Relaxed structures: I213 Hg3S2Cl2(100) on Pm-3m SrTiO3(100)

1 cell of Hg3S2Cl2(100) on 5 of SrTiO3(100), with [010] along [012]; the film is strained by −2.8% and −2.8% in the plane and +4.4% along its normal. The learned potential PET-MAD placed the film on the substrate, for up to three pairs of terminations. DFT then relaxed up to 6 Å on each side of the interface, with the rest of the substrate held and the rest of the film rigid, and the same atoms of each slab alone.

The interface (20 Cl, 30 Hg, 75 O, 20 S, 25 Sr and 25 Ti atoms), relaxed in r2SCAN+rVV10:
195
Lattice="3.902 7.804 0 -7.804 3.902 0 0 0 56" pbc="T T F"
O -3.856 1.98 7.28
O 0.046 1.979 7.28
O -5.815 3.937 7.274
O -1.913 3.937 7.274
O -3.856 5.881 7.28
O 0.046 5.881 7.28
O -5.815 7.839 7.274
O -1.913 7.839 7.274
O 1.989 7.839 7.274
O -3.856 9.783 7.28
Ti -2.012 1.904 7.368
Ti -5.914 5.806 7.368
Ti -2.012 5.806 7.368
Ti 1.89 5.806 7.368
Ti -2.012 9.708 7.368
Sr -3.937 3.886 9.108
Sr -0.035 3.886 9.108
Sr -3.937 7.787 9.108
Sr -0.035 7.787 9.108
Sr 3.867 7.787 9.108
O -1.932 1.957 9.208
O -5.834 5.859 9.208
O -1.932 5.859 9.208
O 1.97 5.859 9.208
O -1.932 9.761 9.208
Ti -1.994 1.948 11.176
O -3.88 1.952 11.159
O 0.022 1.952 11.159
O -5.825 3.902 11.159
O -1.923 3.902 11.159
Ti -5.896 5.85 11.176
Ti -1.994 5.85 11.176
Ti 1.908 5.85 11.176
O -3.88 5.854 11.159
O 0.022 5.854 11.159
O -5.825 7.804 11.159
O -1.923 7.804 11.159
O 1.979 7.804 11.159
O -3.88 9.756 11.159
Ti -1.994 9.752 11.176
Sr 0 0 13.098
O -1.951 1.951 13.098
Sr -3.902 3.902 13.098
Sr 0 3.902 13.098
O -5.853 5.853 13.098
O -1.951 5.853 13.098
O 1.951 5.853 13.098
Sr -3.902 7.804 13.098
Sr 0 7.804 13.098
O -1.951 9.755 13.098
O -3.902 1.951 15.049
Ti -1.951 1.951 15.049
O 0 1.951 15.049
O -5.853 3.902 15.049
O -1.951 3.902 15.049
O 1.951 3.902 15.049
Ti -5.853 5.853 15.049
O -3.902 5.853 15.049
Ti -1.951 5.853 15.049
O 0 5.853 15.049
Ti 1.951 5.853 15.049
O -1.951 7.804 15.049
O 1.951 7.804 15.049
O -3.902 9.755 15.049
Ti -1.951 9.755 15.049
Sr 0 0 17
O -1.951 1.951 17
Sr -3.902 3.902 17
Sr 0 3.902 17
O -5.853 5.853 17
O -1.951 5.853 17
O 1.951 5.853 17
Sr -3.902 7.804 17
Sr 0 7.804 17
O -1.951 9.755 17
O -3.902 1.951 18.951
Ti -1.951 1.951 18.951
O 0 1.951 18.951
O -5.853 3.902 18.951
O -1.951 3.902 18.951
O 1.951 3.902 18.951
Ti -5.853 5.853 18.951
O -3.902 5.853 18.951
Ti -1.951 5.853 18.951
O 0 5.853 18.951
Ti 1.951 5.853 18.951
O -1.951 7.804 18.951
O 1.951 7.804 18.951
O -3.902 9.755 18.951
Ti -1.951 9.755 18.951
O -1.954 1.955 20.852
Sr 0.003 3.83 20.871
Sr -7.77 3.933 20.886
Sr -3.936 3.871 20.884
O 1.96 5.844 20.948
O -5.795 5.885 20.87
Sr -3.901 7.804 20.881
Sr -0.004 7.877 20.873
O -2.006 9.726 20.868
O -1.965 5.853 20.951
O -0.018 1.973 22.71
O 0.017 9.74 22.72
O -5.853 3.902 22.773
Ti 1.957 5.835 22.809
Ti -1.96 5.869 22.814
Ti -1.949 1.95 22.907
O -1.965 3.95 22.933
Ti -5.871 5.824 22.937
O -0.001 5.852 22.948
O -5.826 7.819 22.886
O -1.976 7.791 22.873
O 1.961 7.758 22.913
Ti -1.932 9.784 22.933
O -3.879 5.848 23.023
O -3.927 9.764 23.011
Sr 0.006 7.853 24.643
O -1.945 1.942 24.713
Sr -0.004 3.849 24.65
O -6.098 5.789 24.724
Sr -3.895 7.811 24.745
O -1.724 9.809 24.725
Sr -3.866 3.877 24.819
Sr 3.865 7.821 24.81
O 1.909 5.714 25.091
O -1.908 6.022 25.093
Hg 1.829 5.525 27.158
Hg -1.847 6.221 27.163
Cl -0.995 3.577 27.327
Cl -4.684 5.826 27.32
Cl 0.918 8.163 27.336
Cl -3.148 9.876 27.326
Hg -5.888 3.939 29.305
S 1.797 5.146 29.529
S -1.84 6.62 29.535
S -0.314 0.864 29.64
S -3.658 3.116 29.638
Hg 0.452 3.158 29.686
Hg -3.928 7.825 29.722
Hg -0.515 8.623 29.686
Cl -5.045 6.009 31.795
Cl -2.827 9.676 31.792
Hg -0.222 0.526 32.025
Hg -3.752 3.45 32.025
Cl -0.889 3.845 32.114
Cl 0.82 7.936 32.117
Hg -0.034 5.892 33.864
S 2.198 5.021 34.259
Hg -6.388 6.638 34.329
S -2.269 6.756 34.26
Hg -1.489 9.041 34.329
S 0.061 0.74 34.407
S -4.043 3.238 34.406
Hg -1.989 1.993 34.799
Cl -0.871 3.918 36.538
Cl 0.799 7.866 36.538
Hg 2.123 5.341 36.676
Hg -2.2 6.441 36.677
Cl -5.009 5.996 36.809
Cl -2.868 9.686 36.812
Hg -5.887 3.941 38.548
S -0.318 0.903 38.944
S -3.655 3.07 38.943
Hg 0.462 3.188 39.014
Hg -0.535 8.589 39.013
S 1.81 5.189 39.09
S -1.89 6.593 39.091
Hg -3.94 7.846 39.483
Cl -5.054 5.915 41.222
Cl -2.821 9.771 41.223
Hg -0.249 0.588 41.361
Hg -3.73 3.39 41.36
Cl -0.916 3.833 41.496
Cl 0.844 7.947 41.493
Hg -0.034 5.892 43.232
S 2.198 5.021 43.627
S -2.269 6.756 43.628
Hg -6.388 6.638 43.697
Hg -1.489 9.041 43.698
S 0.061 0.74 43.775
S -4.043 3.238 43.774
Hg -1.99 1.992 44.158
Cl -0.838 3.908 45.927
Cl 0.764 7.867 45.92
Hg 2.097 5.43 46.017
Hg -2.164 6.343 46.017
Cl -4.99 6.05 46.282
Cl -2.885 9.626 46.281
Hg 0.518 3.054 48.365
S 1.791 5.13 48.449
Hg -3.94 7.836 48.447
Hg -0.586 8.723 48.36
S -1.862 6.65 48.452
Hg -5.885 3.936 48.565
S -0.271 0.888 48.708
S -3.691 3.082 48.669

The strained slab of I213 Hg3S2Cl2(100) alone (20 Cl, 30 Hg and 20 S atoms), relaxed in r2SCAN+rVV10:
70
Lattice="3.902 7.804 0 -7.804 3.902 0 0 0 35.84" pbc="T T F"
Cl 0.873 7.976 6.995
Cl -0.359 4.187 7.238
Cl -4.687 5.882 7.475
Hg -2.387 5.302 7.805
Cl -3.282 9.724 7.769
Hg 1.905 6.36 8.348
Hg -5.983 3.85 9.289
Hg -0.545 8.565 9.646
S -0.337 0.999 9.736
S -3.709 3.052 9.68
Hg 0.559 3.209 9.936
S -1.746 6.555 10.043
Hg -3.782 7.785 10.227
S 1.944 5.095 10.385
Cl -5.105 5.835 11.997
Cl -2.728 9.866 11.967
Hg -3.772 3.363 12.125
Hg -0.273 0.592 12.152
Cl -0.964 3.795 12.323
Cl 0.83 8.005 12.287
Hg -0.043 5.896 14.009
S 2.189 5.026 14.405
S -2.278 6.76 14.405
Hg -6.397 6.642 14.474
Hg -1.497 9.045 14.475
S 0.052 0.745 14.552
S -4.052 3.242 14.551
Hg -1.998 1.998 14.944
Cl -0.879 3.923 16.684
Cl 0.79 7.871 16.683
Hg 2.114 5.345 16.822
Hg -2.209 6.445 16.823
Cl -5.017 6.001 16.954
Cl -2.876 9.691 16.958
Hg -5.896 3.945 18.693
S -0.327 0.907 19.089
S -3.664 3.075 19.089
Hg 0.454 3.192 19.159
S 1.801 5.193 19.235
S -1.899 6.598 19.236
Hg -0.544 8.593 19.158
Hg -3.949 7.851 19.628
Cl -5.063 5.92 21.367
Cl -2.83 9.776 21.368
Hg -0.258 0.592 21.507
Hg -3.739 3.394 21.506
Cl -0.925 3.838 21.642
Cl 0.836 7.952 21.639
Hg -0.043 5.896 23.378
S 2.189 5.026 23.773
Hg -6.397 6.642 23.843
S -2.278 6.76 23.773
Hg -1.497 9.045 23.843
S 0.052 0.745 23.921
S -4.052 3.242 23.92
Hg -1.998 1.997 24.304
Cl -0.847 3.912 26.073
Cl 0.756 7.871 26.066
Hg 2.088 5.435 26.163
Hg -2.173 6.348 26.162
Cl -4.999 6.055 26.427
Cl -2.894 9.63 26.426
Hg 0.509 3.059 28.511
Hg -0.595 8.727 28.505
S 1.782 5.134 28.595
S -1.871 6.654 28.597
Hg -3.949 7.841 28.593
Hg -5.894 3.941 28.71
S -3.7 3.086 28.814
S -0.28 0.892 28.853

The interface (20 Cl, 30 Hg, 75 O, 20 S, 25 Sr and 25 Ti atoms), relaxed in r2SCAN+rVV10:
195
Lattice="3.902 7.804 0 -7.804 3.902 0 0 0 56" pbc="T T F"
O -3.856 1.98 7.041
O 0.046 1.979 7.041
O -5.815 3.937 7.035
O -1.913 3.937 7.035
O -3.856 5.881 7.041
O 0.046 5.881 7.041
O -5.815 7.839 7.035
O -1.913 7.839 7.035
O 1.989 7.839 7.035
O -3.856 9.783 7.041
Ti -2.012 1.904 7.128
Ti -5.914 5.806 7.128
Ti -2.012 5.806 7.128
Ti 1.89 5.806 7.128
Ti -2.012 9.708 7.128
Sr -3.937 3.886 8.869
Sr -0.035 3.886 8.869
Sr -3.937 7.787 8.869
Sr -0.035 7.787 8.869
Sr 3.867 7.787 8.869
O -1.932 1.957 8.969
O -5.834 5.859 8.969
O -1.932 5.859 8.969
O 1.97 5.859 8.969
O -1.932 9.761 8.969
Ti -1.994 1.948 10.937
O -3.88 1.952 10.919
O 0.022 1.952 10.919
O -5.825 3.902 10.92
O -1.923 3.902 10.92
Ti -5.896 5.85 10.937
Ti -1.994 5.85 10.937
Ti 1.908 5.85 10.937
O -3.88 5.854 10.919
O 0.022 5.854 10.919
O -5.825 7.804 10.92
O -1.923 7.804 10.92
O 1.979 7.804 10.92
O -3.88 9.756 10.919
Ti -1.994 9.752 10.937
Sr 0 0 12.859
O -1.951 1.951 12.859
Sr -3.902 3.902 12.859
Sr 0 3.902 12.859
O -5.853 5.853 12.859
O -1.951 5.853 12.859
O 1.951 5.853 12.859
Sr -3.902 7.804 12.859
Sr 0 7.804 12.859
O -1.951 9.755 12.859
O -3.902 1.951 14.81
Ti -1.951 1.951 14.81
O 0 1.951 14.81
O -5.853 3.902 14.81
O -1.951 3.902 14.81
O 1.951 3.902 14.81
Ti -5.853 5.853 14.81
O -3.902 5.853 14.81
Ti -1.951 5.853 14.81
O 0 5.853 14.81
Ti 1.951 5.853 14.81
O -1.951 7.804 14.81
O 1.951 7.804 14.81
O -3.902 9.755 14.81
Ti -1.951 9.755 14.81
Sr 0 0 16.761
O -1.951 1.951 16.761
Sr -3.902 3.902 16.761
Sr 0 3.902 16.761
O -5.853 5.853 16.761
O -1.951 5.853 16.761
O 1.951 5.853 16.761
Sr -3.902 7.804 16.761
Sr 0 7.804 16.761
O -1.951 9.755 16.761
O -3.902 1.951 18.712
Ti -1.951 1.951 18.712
O 0 1.951 18.712
O -5.853 3.902 18.712
O -1.951 3.902 18.712
O 1.951 3.902 18.712
Ti -5.853 5.853 18.712
O -3.902 5.853 18.712
Ti -1.951 5.853 18.712
O 0 5.853 18.712
Ti 1.951 5.853 18.712
O -1.951 7.804 18.712
O 1.951 7.804 18.712
O -3.902 9.755 18.712
Ti -1.951 9.755 18.712
Sr 0.001 0.002 20.623
O -1.915 1.949 20.635
Sr -3.9 3.901 20.608
Sr -0.006 3.901 20.625
O -1.949 5.852 20.646
Sr -3.896 7.802 20.625
Sr -0.003 7.807 20.607
O -1.987 9.755 20.633
O 1.961 5.827 20.685
O -5.865 5.881 20.681
O -0.001 9.754 22.499
Ti -1.953 1.954 22.635
O -5.862 3.899 22.596
O -1.95 3.911 22.571
O -3.912 5.852 22.624
Ti -1.951 5.853 22.646
O 0.012 5.854 22.63
O -1.952 7.793 22.57
O 1.96 7.805 22.603
Ti -1.95 9.752 22.632
O -0.001 1.953 22.659
O 1.951 3.903 22.721
Ti -5.859 5.854 22.673
Ti 1.958 5.852 22.666
O -3.903 9.752 22.653
Sr -3.898 3.886 24.301
Sr -0.008 7.823 24.3
Sr -7.8 3.9 24.411
Sr -0.036 3.907 24.438
Sr -3.866 7.797 24.438
O -2.075 2.005 24.512
O -1.838 9.702 24.506
O -5.862 5.747 24.626
O -1.95 5.852 24.55
O 1.971 5.956 24.636
Hg -5.272 5.352 27.216
Hg 1.434 6.325 27.164
S -1.685 0.865 27.26
Hg -3.855 1.948 27.273
S -2.137 10.813 27.261
Hg -1.926 5.851 27.4
S 0.006 4.454 27.466
S -3.865 7.24 27.467
Cl -3.069 3.751 29.41
Cl -0.763 7.928 29.408
Hg -1.619 1.228 29.678
Hg -2.216 10.424 29.677
Cl -6.681 5.731 29.792
Cl 2.846 5.945 29.786
Hg -5.814 7.789 31.53
S -0.249 4.761 31.929
S -3.579 6.906 31.929
Hg -4.365 4.631 31.994
Hg 0.535 7.034 31.995
S -2.019 1.231 32.071
S -1.818 10.44 32.072
Hg -7.769 3.889 32.464
Cl -6.651 5.814 34.204
Cl 2.822 5.86 34.203
Hg -0.177 4.434 34.343
Hg -3.658 7.236 34.342
Cl -2.985 3.99 34.474
Cl -0.844 7.68 34.478
Hg -3.864 1.934 36.214
S -1.632 1.063 36.609
S -2.196 10.602 36.609
Hg -5.318 5.083 36.679
Hg 1.488 6.582 36.678
S 0.133 4.587 36.756
S -3.97 7.084 36.756
Hg -1.916 5.84 37.148
Cl -3.031 3.909 38.887
Cl -0.798 7.765 38.888
Hg -1.707 1.383 39.026
Hg -2.128 10.287 39.027
Cl -6.697 5.729 39.162
Cl 2.868 5.941 39.159
Hg -5.815 7.787 40.898
S -0.245 4.749 41.293
S -3.583 6.916 41.293
S -2.019 1.231 41.44
Hg -4.365 4.631 41.363
Hg 0.535 7.034 41.363
S -1.818 10.44 41.441
Hg -7.769 3.889 41.832
Cl -6.651 5.814 43.572
Cl 2.822 5.86 43.572
Hg -0.157 4.428 43.71
Hg -3.673 7.233 43.712
Cl -2.958 4.096 43.852
Cl -0.871 7.581 43.853
Hg -3.879 1.94 45.528
S -1.662 1.055 45.65
S -2.19 10.628 45.681
S 0.165 4.63 46.142
Hg -5.327 5.035 46.111
Hg 1.491 6.643 46.081
S -3.991 7.044 46.147
Hg -1.92 5.824 46.549
Hg -0.911 2.087 47.826
Hg -2.914 9.553 47.869
Cl -2.749 3.7 48.301
Cl -1.092 7.951 48.326
Cl -6.553 5.512 48.73
Cl 2.732 6.241 48.712

The strained slab of I213 Hg3S2Cl2(100) alone (20 Cl, 30 Hg and 20 S atoms), relaxed in r2SCAN+rVV10:
70
Lattice="3.902 7.804 0 -7.804 3.902 0 0 0 35.84" pbc="T T F"
S 0.081 4.578 7.139
S -3.917 7.077 7.144
S -1.673 0.98 7.299
Hg -1.918 5.828 7.265
Hg 0.034 9.727 7.302
S -2.161 10.673 7.3
Hg -5.151 5.121 7.402
Hg 1.317 6.532 7.403
Cl -3.055 3.837 9.499
Cl -0.777 7.82 9.5
Hg -1.609 1.391 9.73
Hg -2.223 10.267 9.732
Cl -6.669 5.699 9.854
Cl 2.837 5.958 9.853
Hg -5.815 7.778 11.597
Hg -4.362 4.625 12.043
S -0.246 4.751 11.983
S -3.579 6.903 11.983
Hg 0.538 7.028 12.043
S -2.017 1.225 12.12
S -1.815 10.433 12.121
Hg -3.864 11.686 12.513
Cl -6.648 5.807 14.253
Cl 2.825 5.853 14.252
Hg -0.174 4.428 14.391
Hg -3.655 7.23 14.39
Cl -2.982 3.983 14.523
Cl -0.841 7.673 14.526
Hg 0.041 9.732 16.262
S -1.629 1.057 16.657
Hg -5.315 5.077 16.728
Hg 1.491 6.576 16.727
S -2.193 10.596 16.658
S 0.136 4.58 16.805
S -3.968 7.078 16.804
Hg -1.913 5.833 17.197
Cl -3.028 3.902 18.936
Cl -0.795 7.758 18.937
Hg -1.704 1.377 19.075
Hg -2.125 10.281 19.076
Cl -6.694 5.722 19.211
Cl 2.871 5.934 19.207
Hg -5.812 7.781 20.946
S -0.242 4.743 21.342
S -3.58 6.91 21.342
Hg -4.362 4.625 21.411
Hg 0.538 7.028 21.412
S -2.017 1.225 21.488
S -1.815 10.433 21.489
Hg -3.864 11.686 21.881
Cl -6.648 5.807 23.621
Cl 2.825 5.853 23.62
Hg -0.154 4.421 23.759
Hg -3.67 7.227 23.761
Cl -2.955 4.089 23.901
Cl -0.868 7.575 23.901
Hg 0.026 9.738 25.577
S -1.659 1.048 25.698
S -2.187 10.622 25.73
Hg 1.494 6.636 26.13
S 0.168 4.623 26.191
Hg -5.324 5.028 26.16
S -3.988 7.037 26.195
Hg -1.917 5.817 26.598
Hg -0.908 2.08 27.875
Hg -2.912 9.546 27.917
Cl -2.746 3.693 28.349
Cl -1.089 7.944 28.375
Cl -6.55 5.505 28.779
Cl 2.734 6.234 28.76

The interface (20 Cl, 30 Hg, 75 O, 20 S, 25 Sr and 25 Ti atoms), relaxed in r2SCAN+rVV10:
195
Lattice="3.902 7.804 0 -7.804 3.902 0 0 0 56" pbc="T T F"
O -1.954 1.948 7.103
O -5.856 5.85 7.103
O -1.954 5.85 7.103
O 1.948 5.85 7.103
O -1.954 9.752 7.103
Sr -7.8 3.904 7.311
Sr -3.898 3.904 7.311
Sr 0.004 3.904 7.311
Sr -3.898 7.806 7.311
Sr 0.004 7.806 7.311
O -0.001 1.949 9.049
Ti -1.95 1.952 9.003
O -5.854 3.9 9.048
O -1.952 3.9 9.048
O 1.95 3.9 9.048
Ti -5.852 5.854 9.003
O -3.903 5.851 9.049
Ti -1.95 5.854 9.003
O -0.001 5.851 9.049
Ti 1.952 5.854 9.003
O -1.952 7.802 9.048
O 1.95 7.802 9.048
O -3.903 9.753 9.049
Ti -1.95 9.756 9.003
O -0.001 9.753 9.049
O -1.952 1.949 11.014
O -5.854 5.851 11.014
O -1.952 5.851 11.014
O 1.95 5.851 11.014
O -1.952 9.753 11.014
Sr -7.802 3.903 11.056
Sr -3.9 3.903 11.056
Sr 0.002 3.903 11.056
Sr -3.9 7.805 11.056
Sr 0.002 7.805 11.056
O -3.902 1.951 12.949
Ti -1.951 1.951 12.949
O 0 1.951 12.949
O -5.853 3.902 12.949
O -1.951 3.902 12.949
O 1.951 3.902 12.949
Ti -5.853 5.853 12.949
O -3.902 5.853 12.949
Ti -1.951 5.853 12.949
O 0 5.853 12.949
Ti 1.951 5.853 12.949
O -1.951 7.804 12.949
O 1.951 7.804 12.949
O -3.902 9.755 12.949
Ti -1.951 9.755 12.949
Sr 0 0 14.9
O -1.951 1.951 14.9
Sr -3.902 3.902 14.9
Sr 0 3.902 14.9
O -5.853 5.853 14.9
O -1.951 5.853 14.9
O 1.951 5.853 14.9
Sr -3.902 7.804 14.9
Sr 0 7.804 14.9
O -1.951 9.755 14.9
O -3.902 1.951 16.851
Ti -1.951 1.951 16.851
O 0 1.951 16.851
O -5.853 3.902 16.851
O -1.951 3.902 16.851
O 1.951 3.902 16.851
Ti -5.853 5.853 16.851
O -3.902 5.853 16.851
Ti -1.951 5.853 16.851
O 0 5.853 16.851
Ti 1.951 5.853 16.851
O -1.951 7.804 16.851
O 1.951 7.804 16.851
O -3.902 9.755 16.851
Ti -1.951 9.755 16.851
Sr 0 0 18.802
O -1.951 1.951 18.802
Sr -3.902 3.902 18.802
Sr 0 3.902 18.802
O -5.853 5.853 18.802
O -1.951 5.853 18.802
O 1.951 5.853 18.802
Sr -3.902 7.804 18.802
Sr 0 7.804 18.802
O -1.951 9.755 18.802
O 0.012 1.938 20.745
Ti -1.978 1.985 20.703
O -5.834 3.899 20.745
O -1.935 3.893 20.667
O 0.012 5.848 20.73
Ti -5.879 5.876 20.721
Ti -1.98 5.865 20.707
O -5.843 7.789 20.74
O 0.015 9.736 20.731
O -3.891 5.84 20.755
Ti 1.921 5.878 20.763
O -1.943 7.784 20.775
O 1.97 7.802 20.784
O -3.89 9.745 20.758
Ti -1.976 9.775 20.773
O -1.955 2.074 22.675
O -1.897 5.716 22.672
O -5.852 5.846 22.713
O 1.946 5.798 22.718
O -1.912 9.773 22.716
Sr -3.964 3.903 22.787
Sr 0.009 3.925 22.781
Sr -0.036 7.832 22.768
Sr -3.933 7.865 22.795
Sr -3.907 11.693 22.775
Ti -2.006 1.958 24.481
Ti -5.907 5.915 24.545
Ti -2.01 5.896 24.473
O -1.926 7.727 24.497
O 1.98 7.814 24.465
O 0.035 1.904 24.596
O -3.869 5.827 24.557
Ti 1.874 5.908 24.643
O -3.863 9.74 24.613
O -3.836 1.919 24.65
O -5.826 3.867 24.674
O 0.035 5.845 24.67
O -5.818 7.777 24.661
Ti -2.032 9.828 24.671
O -1.894 3.878 24.75
Hg -1.911 3.938 27.223
S 1.969 6.45 27.309
Hg 0.027 7.853 27.318
S -1.922 9.246 27.29
Hg -0.604 0.608 27.508
S 0.277 2.881 27.463
S -4.1 4.996 27.456
Hg -3.235 7.274 27.507
Cl -2.743 1.99 29.528
Cl -1.092 5.903 29.534
Hg 0.266 3.344 29.831
Hg -4.086 4.547 29.83
Cl -6.923 4.011 29.927
Cl -4.701 7.777 29.929
Hg -3.861 9.8 31.693
Hg -1.411 1.248 32.139
Hg -2.408 6.649 32.139
S 1.702 6.779 32.082
S -1.619 8.924 32.083
S -0.063 3.249 32.216
S -3.763 4.653 32.217
Hg -5.813 5.907 32.609
Cl -6.927 3.976 34.348
Cl -4.694 7.832 34.348
Hg 1.78 6.452 34.487
Hg -1.701 9.254 34.486
Cl -2.789 1.894 34.622
Cl -1.028 6.008 34.619
Hg -1.907 3.952 36.358
Hg -0.457 0.796 36.823
S 0.325 3.081 36.753
S -4.142 4.816 36.754
Hg -3.361 7.101 36.824
S 2.09 6.604 36.901
S -2.014 9.102 36.9
Hg 0.04 7.857 37.293
Cl -2.744 1.979 39.033
Cl -1.074 5.927 39.032
Hg 0.25 3.401 39.17
Hg -4.073 4.501 39.172
Cl -6.881 4.057 39.303
Cl -4.74 7.747 39.306
Hg -3.858 9.805 41.042
S 1.711 6.767 41.438
S -1.626 8.934 41.438
Hg -1.411 1.248 41.508
Hg -2.408 6.649 41.507
S -0.063 3.249 41.584
S -3.763 4.653 41.585
Hg -5.813 5.907 41.977
Cl -6.927 3.976 43.716
Cl -4.694 7.832 43.717
Hg 1.8 6.446 43.855
Hg -1.717 9.251 43.856
Cl -2.817 1.795 43.997
Cl -1.002 6.114 43.996
Hg -1.923 3.958 45.673
S 0.295 3.072 45.794
S -4.136 4.842 45.826
Hg -0.454 0.857 46.226
S 2.122 6.647 46.286
Hg -3.37 7.052 46.256
S -2.035 9.062 46.291
Hg 0.037 7.842 46.694
Hg -4.86 3.767 48.013
Hg 1.046 4.105 47.971
Cl -0.792 5.718 48.445
Cl -3.038 2.165 48.47
Cl -7.018 4.357 48.856
Cl -4.596 7.53 48.874
